Relaxed structures from a DFT study of the etch step (*O)2SiF2 + HCl(g) + NH3(g) → (*O)SiClF2 + *OH + NH3(g) (HCl breaking the Si-O back bond, with NH3 as the proton's relay) on α-quartz SiO2(0001) with 9.7 geminal silanols per nm²

They can include metastable forms, forms that only their symmetry keeps from distorting, and reference structures, such as a clean host or a free molecule. Many lattices were held, and may come from another functional. Learned potentials proposed many of the starting structures, and made any amorphous part.

A slab (1 Cl, 2 F, 27 H, 82 O and 35 Si atoms), relaxed in r2SCAN+rVV10 with the first 56 atoms held:
147
Lattice="12.8783 0 0 -6.4392 11.153 0 0 0 25" pbc="T T F"
O 4.898 0.035 6
H 0.004 0.703 6.009
O 0.299 1.628 6
H 8.283 2.296 6.009
O 8.578 3.221 6
H 3.683 3.89 6.009
O 3.978 4.815 6
H -0.916 5.483 6.009
O -0.621 6.408 6
H 7.363 7.076 6.009
O 7.658 8.001 6
H 2.764 8.669 6.009
O 3.058 9.595 6
H -1.836 10.263 6.009
H 6.634 0.006 6.192
H 2.035 1.599 6.192
H 10.314 3.192 6.192
H 5.714 4.786 6.192
H 1.115 6.379 6.192
H -3.484 7.972 6.192
H 4.794 9.565 6.192
O 7.541 0.274 6.441
O 2.942 1.867 6.441
O -1.658 3.46 6.441
O 6.621 5.053 6.441
O 2.022 6.647 6.441
O -2.578 8.24 6.441
O 5.701 9.833 6.441
Si 4.106 0.968 7.098
Si -0.493 2.562 7.098
Si 7.786 4.155 7.098
Si 3.187 5.748 7.098
Si -1.413 7.341 7.098
Si 6.866 8.935 7.098
Si 2.267 10.528 7.098
O 9.677 0.513 7.697
O 5.077 2.107 7.697
O 0.478 3.7 7.697
O 8.757 5.293 7.697
O 4.157 6.887 7.697
O -0.442 8.48 7.697
O -5.042 10.073 7.697
O -0.869 1.538 8.291
O 7.41 3.131 8.291
O 2.81 4.724 8.291
O -1.789 6.317 8.291
O 6.49 7.911 8.291
O 1.891 9.504 8.291
O -2.709 11.097 8.291
Si 10.744 0.739 8.89
Si 6.144 2.333 8.89
Si 1.545 3.926 8.89
Si -3.054 5.519 8.89
Si 5.225 7.113 8.89
Si 0.625 8.706 8.89
Si -3.974 10.299 8.89
O 6.609 0.909 9.487
O 2.045 2.526 9.522
O 10.304 4.105 9.493
O 5.711 5.696 9.479
O 1.093 7.29 9.497
O -3.479 8.887 9.481
O 4.796 10.468 9.465
O 10.053 1.571 10.087
O 5.478 3.166 10.101
O 0.854 4.769 10.089
O 9.147 6.378 10.095
O 4.49 7.93 10.067
O -0.068 9.537 10.093
O -4.654 11.141 10.083
Si 4.438 9.428 10.649
Si 1.742 1.468 10.711
Si 10.009 3.064 10.695
Si 5.437 4.665 10.691
Si 0.828 6.258 10.711
Si -3.752 7.876 10.713
Si -0.131 11.03 10.693
O 2.955 9.699 11.227
O 4.844 0.087 11.347
O 0.263 1.686 11.321
O 8.547 3.285 11.341
O 3.976 4.856 11.351
O -0.599 6.479 11.435
O 7.695 8.169 11.404
O -1.745 3.276 11.839
O 6.57 4.924 11.815
O 1.983 6.483 11.823
O -2.599 8.105 11.824
O 5.497 9.593 11.842
O 7.405 0.111 11.86
O 2.837 1.66 11.898
Si 2.319 10.591 12.415
Si 4.16 0.976 12.506
Si -0.439 2.581 12.468
Si 7.87 4.23 12.469
Si 3.279 5.785 12.474
Si -1.333 7.414 12.538
Si 6.871 9.045 12.488
O 9.808 0.553 12.912
O -5.113 10.317 12.937
O 5.21 2.079 13.041
O 0.635 3.671 12.979
O 8.96 5.298 12.98
O 4.348 6.863 12.999
O -0.283 8.515 13.095
H -5.594 10.923 13.517
O -0.833 1.663 13.744
O 1.994 9.669 13.703
O 3.8 0.051 13.792
O 7.408 3.372 13.757
O 2.825 4.91 13.762
O -1.814 6.587 13.835
O 6.503 8.151 13.783
Si 10.737 0.817 14.222
Si 6.192 2.454 14.28
Si 1.549 4.057 14.253
Si -2.996 5.575 14.298
Si 5.286 7.219 14.279
Si 0.782 8.783 14.285
O -2.105 4.31 14.815
O 1.477 7.479 14.937
O 4.941 10.669 14.897
O 6.999 1.221 14.953
O 2.272 2.8 15.003
O 6.049 5.96 14.951
H 10.352 3.475 15.11
H 1.036 6.615 15.105
H 4.526 9.809 15.104
H 8.916 1.616 15.245
O 9.879 1.768 15.241
H -0.347 4.763 15.184
H 5.636 5.106 15.184
Si -2.988 10.672 15.238
H 6.62 0.385 15.278
H 4.344 3.159 15.336
O 5.299 3.334 15.335
O 0.618 4.943 15.261
H 7.999 6.197 15.329
H 3.394 7.814 15.302
O 4.339 8.052 15.325
F -2.719 9.126 15.333
O 0.092 9.724 15.44
H 1.733 2.181 15.51
O 8.959 6.17 15.475
Cl -4.862 10.991 15.936
H -0.466 9.289 16.091
F 4.403 0.227 16.286

A slab (1 Cl, 2 F, 27 H, 82 O and 35 Si atoms), relaxed in r2SCAN+rVV10 with the first 56 atoms held:
147
Lattice="12.8783 0 0 -6.4392 11.153 0 0 0 25" pbc="T T F"
O 4.898 0.035 6
H 0.004 0.703 6.009
O 0.299 1.628 6
H 8.283 2.296 6.009
O 8.578 3.221 6
H 3.683 3.89 6.009
O 3.978 4.815 6
H -0.916 5.483 6.009
O -0.621 6.408 6
H 7.363 7.076 6.009
O 7.658 8.001 6
H 2.764 8.669 6.009
O 3.058 9.595 6
H -1.836 10.263 6.009
H 6.634 0.006 6.192
H 2.035 1.599 6.192
H 10.314 3.192 6.192
H 5.714 4.786 6.192
H 1.115 6.379 6.192
H -3.484 7.972 6.192
H 4.794 9.565 6.192
O 7.541 0.274 6.441
O 2.942 1.867 6.441
O -1.658 3.46 6.441
O 6.621 5.053 6.441
O 2.022 6.647 6.441
O -2.578 8.24 6.441
O 5.701 9.833 6.441
Si 4.106 0.968 7.098
Si -0.493 2.562 7.098
Si 7.786 4.155 7.098
Si 3.187 5.748 7.098
Si -1.413 7.341 7.098
Si 6.866 8.935 7.098
Si 2.267 10.528 7.098
O 9.677 0.513 7.697
O 5.077 2.107 7.697
O 0.478 3.7 7.697
O 8.757 5.293 7.697
O 4.157 6.887 7.697
O -0.442 8.48 7.697
O -5.042 10.073 7.697
O -0.869 1.538 8.291
O 7.41 3.131 8.291
O 2.81 4.724 8.291
O -1.789 6.317 8.291
O 6.49 7.911 8.291
O 1.891 9.504 8.291
O -2.709 11.097 8.291
Si 10.744 0.739 8.89
Si 6.144 2.333 8.89
Si 1.545 3.926 8.89
Si -3.054 5.519 8.89
Si 5.225 7.113 8.89
Si 0.625 8.706 8.89
Si -3.974 10.299 8.89
O 6.63 0.913 9.476
O 2.028 2.508 9.488
O 10.291 4.106 9.502
O 5.687 5.685 9.47
O 1.078 7.284 9.504
O -3.481 8.879 9.459
O 4.813 10.492 9.512
O 10.024 1.571 10.072
O 5.463 3.164 10.089
O 0.827 4.747 10.077
O 9.139 6.381 10.089
O 4.579 7.955 10.109
O -0.066 9.539 10.086
O -4.628 11.128 10.116
Si 1.754 1.477 10.702
Si 9.988 3.056 10.695
Si 5.412 4.659 10.687
Si 0.771 6.232 10.694
Si -3.742 7.88 10.699
Si 4.535 9.45 10.718
Si -0.091 11.032 10.684
O 3.936 4.84 11.325
O 3.063 9.656 11.348
O 4.893 0.106 11.351
O 0.288 1.662 11.353
O 8.53 3.287 11.353
O -0.677 6.43 11.379
O 7.728 8.201 11.419
O 7.474 0.094 11.819
O 2.885 1.726 11.837
O -1.756 3.24 11.828
O 6.547 4.934 11.807
O 1.893 6.418 11.84
O -2.594 8.126 11.804
O 5.648 9.674 11.882
Si 4.25 1.109 12.435
Si -0.449 2.565 12.476
Si 7.861 4.264 12.461
Si 3.199 5.722 12.459
Si -1.341 7.398 12.497
Si 2.353 10.585 12.465
Si 6.887 8.922 12.589
O 5.331 2.256 12.831
O 8.962 5.345 12.925
O 9.828 0.562 12.953
O 0.591 3.697 12.963
O 4.206 6.836 13
O -0.236 8.469 12.983
O -5.083 9.929 13.513
O 6.418 7.858 13.688
O 3.951 0.315 13.825
O -0.837 1.697 13.783
O 7.426 3.47 13.805
O 2.801 4.835 13.757
O -1.826 6.62 13.825
O 1.948 9.716 13.768
Si 6.206 2.482 14.189
Si 10.755 0.831 14.263
Si 1.494 4.037 14.256
Si -3.02 5.608 14.265
Si 5.136 7.102 14.297
Si 0.686 8.837 14.262
H 3.341 0.797 14.401
O 6.987 1.206 14.802
O -2.155 4.336 14.8
O 4.954 10.677 14.934
H 6.574 0.352 15.046
O 2.18 2.741 14.982
O 5.823 5.844 15.031
O 1.394 7.582 15.002
Si -4.595 9.817 15.043
H 10.305 3.498 15.093
F -3.151 9.173 15.105
H 4.516 9.831 15.146
H 4.275 3.044 15.226
H -0.373 4.773 15.205
H 5.429 4.973 15.228
H 0.959 6.727 15.195
H -1.17 9.689 15.178
H 8.917 1.615 15.254
O 9.878 1.775 15.277
O 5.228 3.215 15.283
O 0.594 4.939 15.273
H 7.953 6.143 15.323
H 3.296 7.882 15.27
O 4.258 8.05 15.3
O -0.21 9.776 15.262
O 8.913 6.24 15.408
H 1.621 2.13 15.474
F 1.983 0.148 15.607
Cl 7.19 8.883 16.438
